Relaxed crystal structures

HfGe2F8 (C2/m), relaxed in r2SCAN+D4:
{"group": "C2/m", "cell": {"a": 9.379, "b": 7.296, "c": 5.126, "beta": 104.41}, "sites": [["Hf", "2a", 0, 0, 0], ["Ge", "4i", 0.3516, 0, 0.7186], ["F", "4i", 0.1308, 0, 0.7396], ["F", "4i", 0.3836, 0, 0.0835], ["F", "8j", 0.1256, 0.1944, 0.2182]]}

GaGeTe (R-3m), relaxed in optB88-vdW:
{"group": "R-3m", "cell": {"a": 4.118, "c": 35.278}, "sites": [["Ga", "6c", 0, 0, 0.2479], ["Ge", "6c", 0, 0, 0.178], ["Te", "6c", 0, 0, 0.3824]]}

Tb2GeCl2 (P-3m1), relaxed in r2SCAN+D4:
{"group": "P-3m1", "cell": {"a": 4.087, "c": 9.23}, "sites": [["Tb", "2d", "1/3", "2/3", 0.175], ["Ge", "1a", 0, 0, 0], ["Cl", "2d", "1/3", "2/3", 0.6573]]}

AlGeTe (R-3m), relaxed in optB88-vdW:
{"group": "R-3m", "cell": {"a": 4.103, "c": 35.649}, "sites": [["Al", "6c", 0, 0, 0.2478], ["Ge", "6c", 0, 0, 0.1784], ["Te", "6c", 0, 0, 0.3831]]}
